Relaxed structures from a DFT study of benzene adsorbed on amorphous SiO2 with 4.1 F per nm²

They can include metastable forms and reference structures, such as a clean host or a free molecule. Learned potentials proposed many of the starting structures, and made any amorphous part.

A slab (C6F6H12O54Si29), relaxed in r2SCAN+rVV10 with the first 34 atoms held:
107
Lattice="12.0481 0 0 -0.1842 12.0409 0 0 0 31" pbc="T T F"
H 6.495 8.504 5
H 1.397 2.37 5.221
H 5.891 4.253 5.189
H 11.44 11.547 5.236
O 0.269 11.591 5.618
O 0.771 2.226 5.933
O 8.161 3.645 6.092
H 10.633 4.226 6.212
Si 6.606 3.958 6.436
Si 6.571 8.685 6.449
Si 0.771 0.764 6.654
O 7.192 10.182 6.744
H 2.94 4.14 6.884
Si 9.444 3.98 7.027
O 5.941 2.668 7.147
O 7.549 7.546 7.092
O 5.076 8.57 7.086
O 2.237 0.405 7.21
O 6.488 5.182 7.481
O 9.145 0.083 7.704
O 11.695 0.874 7.784
O 9.067 5.368 7.81
O 3.884 10.753 7.875
O 9.703 2.679 7.951
Si 7.654 6.183 7.968
Si 7.948 10.878 8
Si 3.326 0.06 8.346
Si 10.2 1.178 8.301
Si 4.285 9.267 8.312
O 8.806 9.659 8.647
O 2.967 8.441 8.835
O 6.863 11.426 9.101
O 5.329 9.28 9.562
O 2.308 11.819 9.685
Si 3.014 4.295 8.326
O 3.016 5.891 8.461
O 4.471 1.163 8.659
Si 5.358 2.515 8.66
O 4.382 3.747 8.99
O 1.802 3.577 9.128
O 7.315 6.451 9.524
Si 2.844 7.021 9.571
O 6.538 2.623 9.779
O 10.348 1.102 9.903
Si 9.181 9.482 10.224
O 1.396 6.78 10.266
O 11.738 3.286 10.542
O 10.658 10.028 10.504
O 4.124 7.036 10.582
O 9.046 3.189 10.75
Si 1.308 3.314 10.651
O 9.005 7.966 10.741
Si 7.102 11.5 10.709
Si 10.46 2.376 10.907
Si 4.965 8.397 10.92
Si 7.614 2.449 10.973
Si 7.664 7.083 10.962
Si 2.002 0.29 11.134
O 7.958 0.875 11.055
O 8.142 10.35 11.1
O 1.96 1.923 11.207
O 0.321 11.81 11.359
O 6.401 7.951 11.521
O 1.733 4.576 11.601
Si 1.202 6.113 11.741
O 5.849 11.368 11.732
Si 11.403 10.613 11.813
O 3.999 9.272 11.87
O 7.974 5.939 12.055
O 2.756 11.629 12.256
O 10.724 1.846 12.399
O 11.749 6.06 12.379
O 0.202 9.357 12.368
O 7.092 2.825 12.465
O 1.932 7.224 12.68
H 5.333 5.397 12.905
O 10.35 11.274 12.874
Si 3.359 10.289 12.957
Si 1.143 8.483 13.361
Si 5.897 11.396 13.374
Si 10.26 0.729 13.457
H 3.712 3.625 13.475
F 9.238 4.238 13.533
Si 8.585 5.675 13.513
C 4.62 5.557 13.706
O 8.735 1.077 13.844
Si 7.368 1.94 13.812
O 6.182 0.854 13.931
Si 11.333 6.476 13.907
O 9.74 6.726 13.907
O 2.264 9.522 13.875
F 7.12 10.535 13.859
O 4.547 10.75 13.941
C 3.708 4.559 14.026
H 5.352 7.52 14.187
C 4.624 6.75 14.419
O 0.102 7.789 14.404
F 7.469 5.737 14.6
F 11.136 0.878 14.751
F 11.657 5.287 14.883
F 7.296 2.898 15.044
C 2.786 4.759 15.048
H 2.071 3.984 15.296
C 3.71 6.949 15.447
C 2.786 5.956 15.757
H 3.719 7.877 16.008
H 2.07 6.11 16.555
